Relaxed structures from a DFT study of one Au atom on free-standing monolayer 1H-MoS2 with a 21.8° tilt boundary of pentagons and heptagons, with Mo-Mo bonds

They can include metastable forms and reference structures, such as a clean host or a free molecule. Learned potentials proposed many of the starting structures, and made any amorphous part.

A slab (AuMo40S80, net moment 1 μB), relaxed in r2SCAN+rVV10:
121
Lattice="16.932 0 0 0 20.971 0 0 0 17" pbc="T T F"
S 4.83 9.434 6.432
S 13.267 9.448 6.402
S 4.831 11.534 6.432
S 13.267 11.522 6.401
S 12.142 1.434 6.54
S 8.446 5.445 6.543
S 5.459 6.441 6.533
S 13.922 6.512 6.549
S 2.396 7.416 6.491
S 10.844 7.419 6.485
S 16.35 8.694 6.545
S 1.896 10.485 6.503
S 10.361 10.485 6.49
S 16.35 12.277 6.544
S 2.397 13.554 6.491
S 10.844 13.552 6.485
S 5.46 14.528 6.533
S 13.922 14.459 6.548
S 8.446 15.526 6.542
S 12.142 19.537 6.54
S 3.562 1.414 6.65
S 0.568 2.297 6.648
S 9.008 2.253 6.556
S 6.081 3.272 6.609
S 14.577 3.341 6.608
S 3.002 4.401 6.591
S 11.465 4.409 6.568
S 16.915 5.481 6.557
S 7.878 8.698 6.56
S 7.88 12.274 6.559
S 16.916 15.489 6.556
S 3.002 16.57 6.59
S 11.465 16.562 6.567
S 14.577 17.63 6.607
S 6.082 17.699 6.608
S 0.568 18.674 6.647
S 9.008 18.718 6.556
S 3.562 19.556 6.649
S 6.523 0 6.671
S 15.139 0 6.716
Mo 10.414 1.154 8.141
Mo 12.743 3.114 8.135
Mo 9.629 4.071 8.114
Mo 6.673 5.07 8.106
Mo 15.127 5.138 8.119
Mo 3.628 6.128 8.103
Mo 12.077 6.143 8.095
Mo 0.604 7.231 8.089
Mo 9.065 7.201 8.081
Mo 6.085 8.182 8.074
Mo 14.583 8.269 8.079
Mo 3.008 9.071 8.069
Mo 11.459 9.075 8.072
Mo 0.111 10.485 8.068
Mo 8.621 10.486 8.067
Mo 3.009 11.899 8.069
Mo 11.459 11.896 8.071
Mo 14.583 12.701 8.078
Mo 6.087 12.786 8.073
Mo 0.604 13.739 8.088
Mo 9.066 13.771 8.08
Mo 3.628 14.842 8.102
Mo 12.077 14.828 8.094
Mo 15.127 15.832 8.118
Mo 6.673 15.9 8.105
Mo 9.63 16.9 8.113
Mo 12.743 17.857 8.134
Mo 10.414 19.817 8.141
Mo 4.647 0 8.237
Mo 13.174 0 8.164
Mo 7.254 1.816 8.153
Mo 15.724 1.914 8.192
Mo 4.265 3.1 8.171
Mo 1.165 4.141 8.152
Mo 1.166 16.83 8.151
Mo 4.266 17.871 8.17
Mo 15.724 19.056 8.192
Mo 7.254 19.155 8.152
Mo 1.867 1.222 8.315
Mo 1.868 19.749 8.315
S 13.911 6.547 9.643
S 7.876 8.713 9.584
S 16.346 8.717 9.607
S 1.896 10.486 9.629
S 10.357 10.486 9.645
S 7.877 12.259 9.584
S 16.346 12.254 9.607
S 13.912 14.424 9.642
S 6.605 -0.001 9.686
S 15.108 -0.001 9.664
S 9.024 2.288 9.716
S 6.123 3.326 9.673
S 14.536 3.399 9.689
S 11.455 4.445 9.659
S 3.008 4.474 9.691
S 8.45 5.479 9.654
S 16.901 5.549 9.677
S 5.468 6.476 9.652
S 10.838 7.442 9.677
S 2.395 7.452 9.679
S 4.827 9.438 9.708
S 13.261 9.45 9.746
S 4.828 11.532 9.707
S 13.261 11.521 9.746
S 2.396 13.518 9.678
S 10.838 13.529 9.676
S 5.469 14.494 9.65
S 16.902 15.422 9.676
S 8.451 15.492 9.653
S 3.008 16.496 9.69
S 11.456 16.526 9.657
S 6.123 17.644 9.672
S 14.536 17.572 9.688
S 9.025 18.682 9.715
S 3.675 1.506 9.838
S 12.127 1.454 9.753
S 0.494 2.472 9.818
S 0.494 18.498 9.817
S 3.675 19.464 9.837
S 12.127 19.516 9.752
Au 0.99 -0.001 10.599

A slab (AuMo40S80, net moment 1 μB), relaxed in r2SCAN+rVV10:
121
Lattice="16.932 0 0 0 20.971 0 0 0 17" pbc="T T F"
S 12.127 1.448 5.937
S 4.822 9.436 5.92
S 13.262 9.45 5.888
S 4.825 11.533 5.921
S 13.263 11.523 5.889
S 12.127 19.522 5.939
S 6.566 -0.001 6.043
S 3.609 1.442 5.951
S 0.55 2.348 5.959
S 9.016 2.281 5.981
S 6.096 3.294 6.022
S 14.561 3.39 6.004
S 2.999 4.424 6.006
S 11.459 4.432 6.014
S 8.438 5.471 5.998
S 16.915 5.502 6.002
S 5.455 6.457 5.997
S 13.918 6.534 6.011
S 2.394 7.431 5.963
S 10.836 7.432 5.964
S 7.868 8.709 6.045
S 16.351 8.702 6.03
S 1.895 10.486 5.996
S 10.355 10.487 5.984
S 7.871 12.265 6.045
S 16.352 12.27 6.032
S 2.396 13.54 5.965
S 10.837 13.54 5.967
S 13.918 14.438 6.013
S 5.456 14.512 6
S 8.438 15.501 6
S 16.916 15.469 6.005
S 3 16.546 6.008
S 11.46 16.54 6.017
S 14.562 17.581 6.007
S 6.096 17.676 6.024
S 0.55 18.622 5.961
S 9.016 18.69 5.983
S 3.609 19.528 5.953
S 15.147 -0.001 6.129
Mo 13.145 0 7.541
Mo 15.748 1.968 7.549
Mo 4.653 0 7.554
Mo 1.873 1.169 7.551
Mo 10.42 1.169 7.552
Mo 7.246 1.81 7.553
Mo 4.261 3.086 7.554
Mo 12.75 3.116 7.553
Mo 1.169 4.107 7.557
Mo 9.625 4.089 7.555
Mo 6.662 5.07 7.555
Mo 15.129 5.143 7.559
Mo 3.621 6.121 7.556
Mo 12.077 6.145 7.557
Mo 0.61 7.223 7.559
Mo 9.053 7.205 7.557
Mo 6.078 8.182 7.557
Mo 14.584 8.269 7.559
Mo 3.005 9.069 7.559
Mo 11.456 9.076 7.559
Mo 0.114 10.486 7.56
Mo 8.612 10.488 7.559
Mo 3.006 11.901 7.56
Mo 11.456 11.896 7.56
Mo 14.584 12.702 7.561
Mo 6.08 12.786 7.559
Mo 0.611 13.748 7.562
Mo 9.054 13.768 7.559
Mo 3.622 14.849 7.559
Mo 12.078 14.827 7.56
Mo 15.13 15.828 7.562
Mo 6.663 15.901 7.558
Mo 1.17 16.863 7.56
Mo 9.625 16.882 7.557
Mo 4.262 17.884 7.556
Mo 12.75 17.856 7.556
Mo 15.749 19.003 7.552
Mo 7.246 19.16 7.555
Mo 1.873 19.801 7.553
Mo 10.42 19.802 7.553
S 15.156 0.001 8.899
S 6.566 0.001 9.065
S 0.548 2.345 9.142
S 9.016 2.28 9.125
S 6.095 3.292 9.086
S 14.56 3.383 9.098
S 3.002 4.422 9.105
S 11.458 4.428 9.096
S 8.437 5.469 9.113
S 16.916 5.501 9.115
S 5.455 6.455 9.116
S 13.916 6.533 9.106
S 7.868 8.707 9.071
S 16.351 8.701 9.089
S 1.896 10.485 9.124
S 10.354 10.485 9.135
S 7.87 12.265 9.073
S 16.352 12.269 9.09
S 13.917 14.438 9.109
S 5.457 14.513 9.117
S 8.438 15.503 9.116
S 16.917 15.47 9.117
S 3.003 16.548 9.108
S 11.459 16.543 9.099
S 14.561 17.588 9.101
S 6.096 17.679 9.088
S 0.549 18.625 9.145
S 9.016 18.693 9.127
S 3.607 1.441 9.154
S 12.13 1.443 9.158
S 2.396 7.429 9.153
S 10.835 7.43 9.151
S 4.823 9.434 9.197
S 13.262 9.449 9.231
S 4.826 11.532 9.197
S 13.262 11.522 9.232
S 2.398 13.541 9.155
S 10.836 13.541 9.153
S 3.608 19.53 9.156
S 12.131 19.53 9.16
Au 15.017 0.01 11.112

A slab (AuMo40S80, net moment 1 μB), relaxed in r2SCAN+rVV10:
121
Lattice="16.932 0 0 0 20.971 0 0 0 17" pbc="T T F"
S 4.789 9.448 6.41
S 13.241 9.448 6.412
S 4.789 11.522 6.41
S 13.241 11.523 6.412
S 12.144 1.433 6.545
S 8.439 5.457 6.547
S 2.378 7.423 6.502
S 10.836 7.419 6.495
S 1.861 10.485 6.519
S 10.319 10.485 6.518
S 2.378 13.547 6.501
S 10.835 13.552 6.495
S 8.439 15.514 6.546
S 12.143 19.538 6.545
S 9.011 2.264 6.571
S 6.085 3.293 6.618
S 14.579 3.34 6.616
S 3.008 4.414 6.602
S 11.463 4.41 6.579
S 16.911 5.483 6.568
S 5.456 6.492 6.558
S 13.914 6.507 6.56
S 7.864 8.682 6.552
S 16.324 8.693 6.556
S 7.864 12.288 6.552
S 16.324 12.277 6.556
S 5.456 14.479 6.557
S 13.914 14.464 6.56
S 16.911 15.487 6.567
S 3.008 16.557 6.601
S 11.463 16.561 6.578
S 14.579 17.631 6.616
S 6.085 17.678 6.618
S 9.011 18.706 6.57
S 6.531 0 6.681
S 15.147 0 6.727
S 3.572 1.42 6.656
S 0.574 2.305 6.656
S 0.574 18.666 6.655
S 3.572 19.551 6.655
Mo 10.426 1.165 8.147
Mo 12.744 3.118 8.143
Mo 9.625 4.094 8.122
Mo 6.671 5.1 8.116
Mo 15.126 5.135 8.13
Mo 12.069 6.142 8.105
Mo 3.62 6.151 8.114
Mo 0.588 7.236 8.101
Mo 9.051 7.208 8.091
Mo 6.106 8.254 8.085
Mo 14.56 8.267 8.09
Mo 2.986 9.078 8.082
Mo 11.437 9.073 8.082
Mo 0.08 10.485 8.08
Mo 8.542 10.485 8.078
Mo 2.986 11.893 8.082
Mo 11.437 11.897 8.082
Mo 6.106 12.716 8.085
Mo 14.56 12.703 8.09
Mo 0.588 13.735 8.101
Mo 9.051 13.763 8.091
Mo 3.62 14.82 8.113
Mo 12.068 14.829 8.104
Mo 15.126 15.836 8.129
Mo 6.671 15.871 8.115
Mo 9.625 16.877 8.122
Mo 12.744 17.853 8.143
Mo 10.425 19.805 8.147
Mo 4.653 0 8.244
Mo 13.176 0 8.171
Mo 7.25 1.825 8.16
Mo 15.731 1.917 8.201
Mo 4.271 3.112 8.179
Mo 1.169 4.15 8.162
Mo 1.169 16.821 8.161
Mo 4.271 17.859 8.178
Mo 7.25 19.145 8.16
Mo 15.731 19.053 8.201
Mo 1.877 1.224 8.317
Mo 1.877 19.747 8.317
S 5.466 6.523 9.649
S 7.863 8.697 9.614
S 16.32 8.716 9.62
S 1.861 10.486 9.639
S 10.316 10.486 9.64
S 7.863 12.274 9.614
S 16.32 12.255 9.62
S 5.465 14.448 9.648
S 6.611 0 9.69
S 15.111 0 9.671
S 9.028 2.298 9.716
S 6.125 3.346 9.68
S 14.537 3.396 9.7
S 11.453 4.444 9.667
S 3.014 4.484 9.699
S 8.444 5.49 9.669
S 16.897 5.549 9.689
S 13.902 6.541 9.654
S 10.83 7.441 9.687
S 2.378 7.458 9.692
S 2.378 13.513 9.691
S 10.83 13.529 9.687
S 13.902 14.43 9.653
S 16.897 15.422 9.688
S 8.444 15.481 9.668
S 3.014 16.486 9.698
S 11.453 16.526 9.666
S 6.125 17.625 9.679
S 14.537 17.574 9.699
S 9.028 18.672 9.715
S 3.682 1.509 9.842
S 12.126 1.452 9.762
S 0.503 2.474 9.825
S 4.787 9.45 9.752
S 13.235 9.45 9.758
S 4.787 11.521 9.752
S 13.234 11.521 9.757
S 0.503 18.497 9.824
S 3.682 19.461 9.842
S 12.126 19.519 9.761
Au 0.976 -0.001 10.59

A slab (AuMo40S80, net moment 1 μB), relaxed in r2SCAN+rVV10:
121
Lattice="16.932 0 0 0 20.971 0 0 0 17" pbc="T T F"
S 4.826 9.436 6.746
S 13.279 9.449 6.738
S 4.826 11.534 6.745
S 13.279 11.523 6.738
S 5.459 6.456 6.843
S 2.39 7.419 6.814
S 10.857 7.421 6.816
S 1.892 10.486 6.827
S 10.372 10.486 6.817
S 10.858 13.55 6.817
S 2.39 13.552 6.815
S 5.46 14.514 6.844
S 3.605 1.422 6.912
S 12.129 1.442 6.88
S 9.005 2.284 6.863
S 6.088 3.296 6.91
S 2.999 4.408 6.908
S 11.477 4.414 6.909
S 8.451 5.469 6.853
S 16.912 5.476 6.903
S 13.936 6.496 6.899
S 7.881 8.707 6.874
S 16.351 8.692 6.879
S 7.882 12.265 6.874
S 16.351 12.279 6.88
S 13.936 14.475 6.901
S 8.452 15.502 6.855
S 16.912 15.494 6.904
S 3 16.562 6.909
S 11.478 16.556 6.91
S 6.088 17.674 6.911
S 9.005 18.686 6.864
S 3.605 19.547 6.912
S 12.127 19.529 6.882
S 6.548 -0.001 6.961
S 0.537 2.296 7.041
S 14.578 3.317 6.99
S 14.578 17.654 6.992
S 0.538 18.674 7.042
S 15.096 -0.001 7.177
Mo 10.385 1.17 8.447
Mo 7.247 1.828 8.448
Mo 9.627 4.101 8.433
Mo 6.675 5.09 8.414
Mo 3.635 6.134 8.419
Mo 12.081 6.146 8.434
Mo 0.607 7.234 8.424
Mo 9.063 7.214 8.4
Mo 6.087 8.193 8.387
Mo 14.591 8.266 8.417
Mo 3.01 9.072 8.391
Mo 11.466 9.077 8.401
Mo 0.114 10.485 8.4
Mo 8.622 10.486 8.387
Mo 3.011 11.898 8.391
Mo 11.467 11.894 8.402
Mo 14.591 12.705 8.418
Mo 6.088 12.776 8.388
Mo 0.607 13.737 8.425
Mo 9.064 13.757 8.401
Mo 3.635 14.836 8.42
Mo 12.081 14.825 8.435
Mo 6.676 15.88 8.415
Mo 9.627 16.87 8.434
Mo 7.247 19.142 8.449
Mo 10.384 19.802 8.449
Mo 4.675 -0.001 8.523
Mo 13.096 0 8.529
Mo 4.278 3.102 8.475
Mo 12.731 3.121 8.495
Mo 1.188 4.154 8.489
Mo 15.135 5.124 8.481
Mo 15.135 15.847 8.482
Mo 1.188 16.816 8.49
Mo 12.731 17.85 8.497
Mo 4.279 17.868 8.476
Mo 1.991 1.232 8.606
Mo 15.675 1.938 8.632
Mo 15.675 19.032 8.633
Mo 1.992 19.739 8.606
S 7.873 8.72 9.904
S 16.353 8.72 9.944
S 7.874 12.251 9.905
S 16.353 12.25 9.945
S 6.621 0 9.976
S 9.003 2.309 10.015
S 6.129 3.34 9.975
S 3.038 4.477 10.01
S 11.435 4.462 9.998
S 8.443 5.5 9.972
S 16.921 5.556 10.022
S 5.474 6.487 9.966
S 13.914 6.55 9.987
S 2.407 7.455 10.003
S 10.834 7.45 10.004
S 4.83 9.438 10.027
S 1.903 10.485 9.955
S 10.357 10.485 9.97
S 4.831 11.531 10.028
S 2.407 13.515 10.004
S 10.834 13.52 10.005
S 13.914 14.421 9.988
S 5.474 14.482 9.967
S 16.921 15.415 10.023
S 8.443 15.471 9.974
S 3.038 16.493 10.011
S 11.436 16.509 9.999
S 6.129 17.63 9.976
S 9.003 18.662 10.017
Au 0.176 -0.001 10.089
S 12.034 1.469 10.097
S 14.509 3.425 10.087
S 13.263 9.45 10.08
S 13.263 11.521 10.08
S 14.509 17.546 10.088
S 12.034 19.503 10.098
S 3.717 1.489 10.155
S 0.583 2.512 10.18
S 0.583 18.459 10.18
S 3.718 19.481 10.156
S 14.758 0.001 10.262

A slab (AuMo40S80, net moment 1 μB), relaxed in r2SCAN+rVV10:
121
Lattice="16.932 0 0 0 20.971 0 0 0 17" pbc="T T F"
S 14.763 0 6.739
S 3.723 1.488 6.844
S 0.589 2.511 6.819
S 0.59 18.459 6.82
S 3.723 19.482 6.844
Au 0.181 0 6.912
S 12.039 1.468 6.901
S 14.515 3.424 6.911
S 13.268 9.45 6.918
S 13.269 11.521 6.919
S 14.516 17.547 6.911
S 12.039 19.503 6.902
S 6.625 -0.001 7.022
S 9.007 2.308 6.981
S 6.133 3.341 7.022
S 3.044 4.478 6.988
S 11.441 4.462 6.999
S 8.448 5.501 7.025
S 16.927 5.555 6.976
S 5.479 6.488 7.033
S 13.919 6.55 7.011
S 2.412 7.455 6.996
S 10.839 7.451 6.994
S 4.835 9.438 6.973
S 1.909 10.486 7.045
S 10.363 10.486 7.029
S 4.837 11.53 6.973
S 2.413 13.515 6.996
S 10.84 13.521 6.994
S 13.921 14.421 7.012
S 5.48 14.481 7.034
S 16.928 15.415 6.977
S 8.448 15.471 7.025
S 3.045 16.492 6.989
S 11.442 16.509 7
S 6.134 17.63 7.023
S 9.008 18.662 6.982
S 7.878 8.722 7.096
S 16.358 8.721 7.055
S 7.88 12.252 7.095
S 16.359 12.25 7.055
Mo 1.998 1.231 8.395
Mo 15.681 1.937 8.366
Mo 15.682 19.033 8.366
Mo 1.998 19.739 8.395
Mo 4.68 -0.001 8.477
Mo 13.1 0 8.471
Mo 7.252 1.828 8.549
Mo 4.283 3.103 8.524
Mo 12.736 3.121 8.502
Mo 1.194 4.155 8.509
Mo 15.14 5.123 8.517
Mo 15.141 15.847 8.518
Mo 1.195 16.815 8.51
Mo 4.284 17.868 8.524
Mo 12.737 17.85 8.503
Mo 10.389 1.17 8.55
Mo 9.632 4.101 8.564
Mo 6.68 5.09 8.584
Mo 3.64 6.133 8.579
Mo 12.086 6.146 8.564
Mo 0.612 7.234 8.574
Mo 9.068 7.215 8.598
Mo 6.092 8.193 8.612
Mo 14.596 8.266 8.581
Mo 3.015 9.072 8.609
Mo 11.472 9.077 8.597
Mo 0.119 10.485 8.6
Mo 8.628 10.488 8.613
Mo 3.017 11.898 8.609
Mo 11.472 11.894 8.597
Mo 14.597 12.705 8.581
Mo 6.094 12.775 8.612
Mo 0.613 13.737 8.575
Mo 9.069 13.758 8.598
Mo 3.641 14.836 8.58
Mo 12.087 14.826 8.564
Mo 6.681 15.88 8.585
Mo 9.633 16.87 8.565
Mo 7.252 19.142 8.55
Mo 10.39 19.801 8.551
S 15.101 0 9.824
S 6.554 0 10.037
S 0.543 2.298 9.958
S 14.583 3.316 10.007
S 14.584 17.655 10.008
S 0.543 18.673 9.958
S 3.611 1.423 10.089
S 12.132 1.442 10.118
S 9.01 2.286 10.134
S 6.093 3.296 10.088
S 3.004 4.409 10.091
S 11.483 4.414 10.088
S 8.457 5.469 10.144
S 16.917 5.476 10.095
S 13.941 6.495 10.098
S 7.887 8.707 10.125
S 16.356 8.691 10.12
S 7.889 12.266 10.126
S 16.357 12.279 10.12
S 13.942 14.475 10.099
S 8.458 15.503 10.145
S 16.918 15.494 10.096
S 3.006 16.561 10.092
S 11.484 16.557 10.089
S 6.094 17.674 10.089
S 9.011 18.685 10.135
S 3.611 19.548 10.09
S 12.133 19.529 10.118
S 5.464 6.456 10.156
S 2.394 7.419 10.184
S 10.862 7.421 10.182
S 1.898 10.485 10.172
S 10.378 10.486 10.182
S 2.396 13.551 10.185
S 10.864 13.55 10.183
S 5.466 14.513 10.156
S 4.83 9.435 10.254
S 13.284 9.448 10.26
S 4.833 11.533 10.255
S 13.284 11.523 10.261
